Relaxed structures: P-1 In4Sn3O12(01-1) on Fm-3m HfO2(111)

1 cell of In4Sn3O12(01-1) on 7 of HfO2(111), with [100] along [1-21]; the film is strained by −0.1% and −1.5% in the plane and +1.0% along its normal. The learned potential PET-MAD placed the film on the substrate, for up to three pairs of terminations. DFT then relaxed up to 6 Å on each side of the interface, with the rest of the substrate held and the rest of the film rigid, and the same atoms of each slab alone.

The strained slab of P-1 In4Sn3O12(01-1) alone (32 In, 96 O and 24 Sn atoms), relaxed in r2SCAN+rVV10:
152
Lattice="0 6.1702 0 -12.4683 -3.0851 0 0 0 36" pbc="T T F"
O -3.598 0.173 6.526
O -1.94 3.245 6.721
O -12.371 3.036 6.787
O -10.74 0.094 7.027
O -5.128 3.132 6.97
O -9.418 2.935 7.05
In -1.801 1.122 7.324
O -7.101 1.648 7.418
Sn -10.921 -1.949 7.575
Sn -9.009 1.036 7.601
Sn -5.04 1.188 7.587
In -0.263 4.143 7.61
In -3.54 4.375 7.601
In -7.003 3.847 7.685
O -8.514 -0.901 8.043
O -5.541 -0.668 8.227
O -0.189 2.023 8.407
O -3.381 1.72 8.65
O -1.883 5.388 8.609
O -10.58 -2.189 9.553
O -9.038 1.315 9.606
O -12.243 1.222 9.779
O -7.049 3.803 9.845
O -3.896 4.073 9.942
O -5.564 1.423 10.088
In -8.898 -1.132 10.286
In -5.447 -0.784 10.39
In -12.279 -0.87 10.5
Sn -3.613 2.171 10.576
Sn -1.718 5.033 10.604
Sn -7.416 2.013 10.727
In -10.747 2.165 10.828
O -1.749 2.968 10.942
O -3.209 0.215 11.118
O -7.464 -0.007 11.346
O -0.236 0.303 11.305
O -10.454 -0.194 11.478
O -8.987 3.149 11.567
O -5.344 -1.03 12.508
O -3.869 2.336 12.598
O -6.847 2.133 12.717
O -1.665 4.939 12.776
O -11.177 1.948 12.986
O -0.108 2.298 13.187
In -3.619 -0.013 13.276
Sn -6.938 0.119 13.387
Sn -0.209 0.214 13.436
Sn -10.713 0.019 13.511
In -2.071 3.047 13.613
In -8.841 2.934 13.653
O -8.822 0.774 13.84
In -5.409 3.274 13.77
O -10.391 -1.891 14.113
O -7.316 -1.713 14.178
O -2.088 0.964 14.266
O -5.281 0.755 14.483
O -3.69 4.311 14.586
O 0 6.071 15.447
O -10.878 0.379 15.548
O -1.608 3.253 15.767
O -8.845 2.843 15.851
O -5.773 3.019 15.915
O -7.339 0.357 16.189
In -10.75 -2.145 16.261
In -7.321 -1.804 16.377
In -1.621 1.169 16.42
Sn -5.449 1.113 16.521
Sn -9.223 1.012 16.646
Sn -3.484 4.003 16.599
O -3.583 1.919 16.844
In -0.075 4.226 16.758
O -4.985 -0.817 17.048
O -9.311 -1.004 17.314
O -2.029 5.449 17.259
O -12.289 -1.208 17.434
O -10.819 2.159 17.522
O -7.159 4.131 18.47
O -5.684 1.327 18.559
O -8.662 1.124 18.679
O -3.481 3.93 18.738
O -0.523 4.024 18.948
O -1.923 1.289 19.149
In -5.434 -1.022 19.238
Sn -8.753 -0.89 19.349
Sn -2.024 5.375 19.398
Sn -0.06 2.096 19.473
In -10.656 1.925 19.615
In -3.886 2.038 19.575
In -7.224 2.264 19.732
O -10.637 -0.235 19.802
O -12.206 -2.9 20.075
O -9.131 3.448 20.14
O -3.903 -0.046 20.227
O -7.096 -0.254 20.445
O -5.505 3.302 20.547
O -1.815 5.061 21.409
O -0.225 2.455 21.51
O -3.423 2.244 21.729
O -10.661 1.834 21.813
O -7.588 2.01 21.877
O -9.154 -0.652 22.151
In -0.097 6.102 22.223
In -9.136 3.357 22.339
In -3.436 0.16 22.382
Sn -7.264 0.104 22.483
Sn -11.038 0.003 22.608
Sn -5.299 2.994 22.561
In -1.89 3.217 22.72
O -5.398 0.91 22.805
O -6.8 4.344 23.01
O -3.844 4.439 23.22
O -11.126 -2.013 23.276
O -1.635 0.868 23.396
O -0.166 4.235 23.484
O -8.984 3.142 24.424
O -7.513 0.317 24.522
O -10.514 0.13 24.652
O -5.279 2.906 24.693
O -2.291 2.998 24.877
O -3.758 0.252 25.048
In -7.226 4.128 25.172
Sn -10.561 -1.895 25.268
Sn -1.891 1.042 25.423
Sn -3.785 4.35 25.391
In -5.696 0.997 25.504
In -0.061 3.989 25.607
In -9.074 1.25 25.706
O -12.41 -1.295 25.9
O -1.617 5.303 26.055
O -5.726 -1.095 26.214
O -10.919 2.482 26.151
O -8.935 -1.196 26.387
O -7.396 2.307 26.444
O -2.121 1.487 27.356
O -3.623 3.994 27.393
O -5.332 1.179 27.605
O -12.428 0.795 27.777
O -9.436 1.025 27.947
In -10.95 2.457 28.318
Sn -8.965 -0.917 28.396
In -5.244 -0.937 28.392
Sn -0.47 2.027 28.436
Sn -7.083 2.06 28.433
In -1.961 5.009 28.396
O -10.88 -1.516 28.573
In -3.715 2.095 28.674
O -7.234 0.008 28.982
O -0.366 0.071 29.037
O -8.605 3.339 28.963
O -5.624 3.257 29.205
O -3.566 -0.031 29.272
O -1.92 3.052 29.475

The interface (49 Hf, 32 In, 194 O and 24 Sn atoms), relaxed in r2SCAN+rVV10:
299
Lattice="0 6.1702 0 -12.4683 -3.0851 0 0 0 57.6" pbc="T T F"
O -12.466 -1.029 7.229
O -8.904 -1.029 7.229
O -5.342 -1.029 7.229
O -10.685 2.056 7.229
O -7.123 2.056 7.229
O -3.56 2.056 7.229
O -1.779 5.141 7.229
Hf -10.69 -0.006 8.027
Hf -7.128 -0.006 8.027
Hf -3.565 -0.006 8.027
Hf -8.909 3.079 8.027
Hf -5.346 3.079 8.027
Hf -1.784 3.079 8.027
Hf -0.003 6.164 8.027
O -10.686 -2.058 8.76
O -8.905 1.027 8.76
O -5.343 1.027 8.76
O -1.78 1.027 8.76
O -7.124 4.112 8.76
O -3.561 4.112 8.76
O 0.001 4.112 8.76
O -10.687 -0.002 10.162
O -7.125 -0.002 10.162
O -3.562 -0.002 10.162
O -8.906 3.083 10.162
O -5.343 3.083 10.162
O -1.781 3.083 10.162
O 0 6.168 10.162
Hf -10.693 -2.059 10.903
Hf -8.912 1.026 10.903
Hf -5.35 1.026 10.903
Hf -1.787 1.026 10.903
Hf -7.131 4.111 10.903
Hf -3.568 4.111 10.903
Hf -0.006 4.111 10.903
O -8.906 -1.03 11.631
O -5.344 -1.03 11.631
O -10.687 2.055 11.631
O -7.125 2.055 11.631
O -3.563 2.055 11.631
O 0 2.055 11.631
O -1.782 5.14 11.631
O -10.687 -2.057 13.099
O -8.906 1.028 13.099
O -5.343 1.028 13.099
O -1.781 1.028 13.099
O -7.125 4.113 13.099
O -3.562 4.114 13.099
O 0 4.114 13.099
Hf -8.906 -1.028 13.826
Hf -5.343 -1.028 13.826
Hf -10.687 2.057 13.826
Hf -7.125 2.057 13.826
Hf -3.562 2.057 13.826
Hf 0 2.057 13.826
Hf -1.781 5.142 13.826
O -10.687 0 14.553
O -7.125 0 14.553
O -3.562 0 14.553
O 0 0 14.553
O -8.906 3.085 14.553
O -5.343 3.085 14.553
O -1.781 3.085 14.553
O -8.906 -1.028 16.007
O -5.343 -1.028 16.007
O -10.687 2.057 16.007
O -7.125 2.057 16.007
O -3.562 2.057 16.007
O 0 2.057 16.007
O -1.781 5.142 16.007
Hf -10.687 0 16.735
Hf -7.125 0 16.735
Hf -3.562 0 16.735
Hf 0 0 16.735
Hf -8.906 3.085 16.735
Hf -5.343 3.085 16.735
Hf -1.781 3.085 16.735
O -10.687 -2.057 17.462
O -8.906 1.028 17.462
O -5.343 1.028 17.462
O -1.781 1.028 17.462
O -7.125 4.113 17.462
O -3.562 4.114 17.462
O 0 4.114 17.462
O -10.687 0 18.916
O -7.125 0 18.916
O -3.562 0 18.916
O 0 0 18.916
O -8.906 3.085 18.916
O -5.343 3.085 18.916
O -1.781 3.085 18.916
Hf -10.687 -2.057 19.643
Hf -8.906 1.028 19.643
Hf -5.343 1.028 19.643
Hf -1.781 1.028 19.643
Hf -7.125 4.113 19.643
Hf -3.562 4.114 19.643
Hf 0 4.114 19.643
O -8.906 -1.028 20.37
O -5.343 -1.028 20.37
O -10.687 2.057 20.37
O -7.125 2.057 20.37
O -3.562 2.057 20.37
O 0 2.057 20.37
O -1.781 5.142 20.37
O -8.921 0.952 21.81
O -5.32 0.976 21.761
O -1.783 1.026 21.828
O -0.029 4.051 21.812
O -10.653 -2.019 21.91
O -7.169 4.233 21.864
O -3.532 4.188 21.852
Hf -5.339 -1.023 22.544
Hf -7.082 2.095 22.528
Hf -3.605 2.108 22.547
Hf -1.737 5.127 22.54
Hf -8.933 -1.004 22.552
Hf -0.039 2.029 22.593
Hf -10.665 2.052 22.625
O -5.364 3.069 23.074
O -0.011 6.077 23.223
O -3.586 0.137 23.344
O -8.829 2.917 23.306
O -1.79 3.06 23.34
O -10.755 0.08 23.407
O -7.029 0.176 23.388
O -8.805 -1.118 24.601
O -5.279 -1.151 24.7
O -0.119 1.834 24.775
O -10.678 2.314 24.821
O -1.888 5.138 24.776
O -3.707 2.252 24.858
O -6.926 2.245 24.967
Hf -7.117 0.101 25.44
Hf -3.588 0.064 25.392
Hf -10.625 0.03 25.538
Hf -1.72 3.021 25.518
Hf -8.863 3.13 25.518
Hf -0.072 6.052 25.507
O -12.454 0.92 25.843
Hf -5.342 3.231 25.752
O -8.856 0.995 25.945
O -10.452 -1.854 26.336
O -7.149 -1.736 26.357
O -2.017 1.026 26.35
O -5.232 0.789 26.469
O -3.637 4.401 26.614
O -12.431 3.001 27.57
O -10.722 0.407 27.652
O -8.757 2.878 27.803
O -5.631 2.998 27.843
O -1.596 3.247 27.765
O -7.27 0.391 28.119
In -10.678 -2.131 28.403
Sn -5.378 1.096 28.535
In -1.558 1.173 28.496
In -7.224 4.348 28.451
Sn -3.417 3.991 28.619
In -12.452 1.136 28.73
Sn -9.121 1.07 28.672
O -3.531 1.908 28.902
O -4.954 -0.847 29.049
O -2.025 5.448 29.285
O -9.186 -0.996 29.37
O -12.237 -1.156 29.471
O -10.72 2.201 29.577
O -7.064 4.099 30.512
O -5.63 1.324 30.562
O -8.568 1.129 30.697
O -3.419 3.926 30.765
O -0.465 4.042 30.949
O -1.85 1.288 31.168
In -5.358 -1.033 31.262
Sn -8.679 -0.887 31.374
Sn -1.957 5.375 31.407
Sn -12.463 -0.972 31.5
In -10.594 1.928 31.64
In -3.821 2.031 31.578
O -10.564 -0.236 31.818
In -7.155 2.258 31.761
O -12.129 -2.882 32.102
O -3.83 -0.044 32.237
O -9.07 3.461 32.168
O -7.025 -0.267 32.461
O -5.443 3.298 32.572
O -1.751 5.05 33.419
O -0.16 2.444 33.52
O -3.359 2.233 33.738
O -10.596 1.822 33.823
O -7.524 1.999 33.886
O -9.09 -0.663 34.161
In -0.033 6.09 34.233
In -9.071 3.346 34.349
In -3.372 0.149 34.391
Sn -7.2 0.092 34.493
Sn -10.974 -0.009 34.617
Sn -5.235 2.983 34.571
In -1.826 3.205 34.729
O -5.334 0.898 34.815
O -6.736 4.333 35.019
O -3.78 4.428 35.23
O -11.062 -2.025 35.285
O -1.571 0.856 35.405
O -0.102 4.224 35.493
O -8.91 3.111 36.441
O -7.435 0.307 36.531
O -10.413 0.104 36.651
O -5.231 2.91 36.709
O -2.274 3.004 36.919
O -3.674 0.268 37.121
In -7.185 4.128 37.209
Sn -10.504 -1.911 37.321
Sn -1.811 1.075 37.444
Sn -3.775 4.354 37.369
In -5.637 1.017 37.546
In -12.407 0.904 37.587
In -8.975 1.244 37.703
O -12.388 -1.256 37.774
O -1.489 5.335 38.046
O -10.882 2.427 38.111
O -5.654 -1.066 38.199
O -8.847 -1.275 38.417
O -7.256 2.282 38.519
O -3.566 4.041 39.381
O -1.976 1.435 39.482
O -5.174 1.224 39.7
O -12.411 0.813 39.785
O -9.339 0.99 39.848
O -10.905 -1.672 40.123
In -1.848 5.081 40.195
In -10.886 2.337 40.311
In -5.187 -0.86 40.353
Sn -9.015 -0.917 40.454
Sn -7.05 1.974 40.533
Sn -0.321 2.067 40.579
In -3.642 2.196 40.691
O -7.149 -0.111 40.777
O -8.551 3.324 40.981
O -0.409 0.051 41.247
O -5.595 3.419 41.192
O -3.386 -0.153 41.367
O -1.917 3.215 41.455
O -10.725 2.102 42.403
O -9.25 -0.702 42.493
O -12.228 -0.905 42.612
O -7.046 1.901 42.671
O -4.09 1.994 42.881
O -5.489 -0.741 43.082
In -9 3.119 43.171
Sn -12.319 -2.92 43.282
Sn -5.59 3.345 43.331
Sn -3.626 0.066 43.406
In -7.452 0.008 43.508
In -1.754 2.98 43.549
In -10.79 0.235 43.665
O -1.735 0.82 43.735
O -3.304 4.326 44.008
O -0.229 4.503 44.073
O -7.469 4.095 44.161
O -10.662 -2.284 44.378
O -9.071 1.273 44.481
O -5.374 3.062 45.331
O -3.789 0.429 45.439
O -7.021 0.223 45.668
O -11.152 -0.063 45.807
O -1.76 2.873 45.761
O -0.288 0.365 46.068
In -3.635 4.068 46.143
In -7.01 4.32 46.286
In -0.193 4.392 46.331
Sn -10.85 -1.994 46.407
Sn -8.918 0.936 46.507
Sn -2.149 1.039 46.568
In -5.467 1.206 46.606
O -8.977 -1.158 46.756
O -10.397 2.251 46.935
O -7.335 2.426 47.132
O -5.198 -1.083 47.271
O -2.275 5.195 47.272
O -3.816 2.224 47.414
O -11.092 -1.833 48.413
O -0.078 4.17 48.42
O -8.783 0.89 48.608
O -1.688 1.176 48.566
O -7.298 -1.609 49.011
O -5.923 0.992 49.044
Sn -7.375 2.454 49.195
Sn -5.376 -0.965 49.274
Sn -1.663 5.281 49.325
In -9.351 -1.028 49.357
In -10.855 2.065 49.39
In -3.601 2.055 49.506
In -0.136 2.208 49.645
O -3.6 -0.13 49.888
O -5.274 3.313 49.964
O -9.104 3.081 50.097
O -2.049 3.401 50.099
O -0.141 -0.007 50.342
O -10.848 0.096 50.367

The strained slab of P-1 In4Sn3O12(01-1) alone (32 In, 96 O and 24 Sn atoms), relaxed in r2SCAN+rVV10:
152
Lattice="0 6.1702 0 -12.4683 -3.0851 0 0 0 35.84" pbc="T T F"
O -12.441 -3.024 6.51
O -10.663 0.161 6.526
O -8.787 2.916 6.771
O -1.705 3.255 6.777
O -5.582 2.992 6.915
O -7.227 0.277 7.002
In -10.686 -2.056 7.235
In -7.231 4.26 7.36
In -12.422 1.179 7.482
In -1.468 1.191 7.52
Sn -9.153 1.039 7.554
Sn -5.436 1.115 7.589
O -4.869 -0.835 7.733
Sn -3.422 3.887 7.683
O -3.519 1.782 7.855
O -9.142 -1.038 8.318
O -2.039 5.45 8.277
O -12.191 -1.096 8.461
O -10.739 2.149 8.457
O -6.992 4.103 9.45
O -8.536 1.126 9.594
O -5.621 1.216 9.59
O -3.497 3.904 9.735
O -0.439 4.069 9.939
O -1.841 1.321 10.124
In -5.357 -1.053 10.284
Sn -8.669 -0.886 10.301
Sn -1.897 5.4 10.369
Sn -12.44 -0.932 10.464
In -10.625 1.934 10.544
In -3.812 2.005 10.585
In -7.184 2.258 10.723
O -10.531 -0.214 10.797
O -12.139 -2.866 11.056
O -9.061 3.451 11.103
O -3.798 -0.067 11.204
O -7.036 -0.283 11.434
O -5.449 3.263 11.541
O -1.748 5.047 12.388
O -0.158 2.441 12.489
O -3.356 2.23 12.708
O -10.594 1.82 12.792
O -7.522 1.996 12.856
O -9.088 -0.666 13.13
In -0.03 6.087 13.202
In -9.069 3.343 13.318
In -3.37 0.146 13.361
Sn -7.197 0.09 13.462
Sn -5.232 2.98 13.54
Sn -10.971 -0.012 13.587
In -1.824 3.202 13.698
O -5.331 0.896 13.784
O -6.734 4.33 13.989
O -3.777 4.425 14.199
O -11.059 -2.027 14.254
O -1.568 0.853 14.375
O -0.099 4.221 14.463
O -8.908 3.108 15.411
O -7.433 0.304 15.5
O -10.41 0.101 15.62
O -5.229 2.907 15.678
O -2.272 3.001 15.889
O -3.672 0.265 16.09
In -7.182 4.125 16.178
Sn -10.501 -1.914 16.29
Sn -3.772 4.351 16.338
Sn -1.808 1.072 16.414
In -5.634 1.014 16.515
In -12.404 0.901 16.556
O -12.385 -1.259 16.743
In -8.973 1.241 16.672
O -1.486 5.332 17.015
O -10.88 2.424 17.081
O -5.652 -1.069 17.168
O -8.845 -1.278 17.386
O -7.253 2.279 17.488
O -3.564 4.038 18.35
O -1.973 1.432 18.451
O -5.171 1.221 18.67
O -12.409 0.81 18.754
O -9.337 0.987 18.817
O -10.903 -1.675 19.092
In -1.845 5.078 19.164
In -5.185 -0.863 19.322
In -10.884 2.334 19.28
Sn -9.012 -0.919 19.424
Sn -7.047 1.971 19.502
Sn -0.318 2.064 19.548
O -7.146 -0.113 19.746
In -3.639 2.193 19.66
O -8.549 3.321 19.95
O -0.406 0.049 20.216
O -5.592 3.416 20.161
O -3.383 -0.156 20.336
O -1.914 3.212 20.425
O -10.723 2.099 21.372
O -9.248 -0.705 21.462
O -12.225 -0.908 21.581
O -7.044 1.898 21.64
O -4.087 1.992 21.85
O -5.487 -0.744 22.052
In -8.997 3.116 22.14
Sn -12.316 -2.923 22.252
Sn -5.587 3.342 22.3
Sn -3.623 0.063 22.375
In -7.449 0.005 22.477
In -1.751 2.977 22.518
In -10.788 0.232 22.634
O -1.732 0.817 22.705
O -3.301 4.323 22.977
O -0.226 4.5 23.042
O -7.467 4.092 23.13
O -10.66 -2.287 23.348
O -9.068 1.27 23.45
O -5.372 3.059 24.3
O -3.786 0.426 24.409
O -7.018 0.22 24.637
O -1.757 2.87 24.73
O -11.149 -0.066 24.776
O -0.285 0.362 25.038
In -3.633 4.065 25.112
In -7.007 4.317 25.255
In -0.19 4.389 25.3
Sn -10.847 -1.997 25.376
Sn -8.915 0.933 25.476
Sn -2.146 1.036 25.537
In -5.464 1.203 25.575
O -8.975 -1.161 25.725
O -10.394 2.249 25.904
O -7.332 2.423 26.101
O -5.196 -1.085 26.24
O -2.272 5.192 26.241
O -3.813 2.221 26.383
O -11.089 -1.836 27.383
O -0.076 4.167 27.389
O -1.685 1.173 27.536
O -8.78 0.887 27.578
O -7.295 -1.612 27.98
O -5.92 0.989 28.013
Sn -5.374 -0.968 28.244
Sn -7.373 2.451 28.164
In -9.348 -1.031 28.326
Sn -1.661 5.278 28.294
In -10.852 2.062 28.359
In -3.598 2.052 28.475
In -0.133 2.205 28.614
O -3.597 -0.133 28.858
O -5.271 3.31 28.933
O -9.101 3.078 29.067
O -2.046 3.398 29.068
O -0.138 -0.01 29.311
O -10.845 0.093 29.336
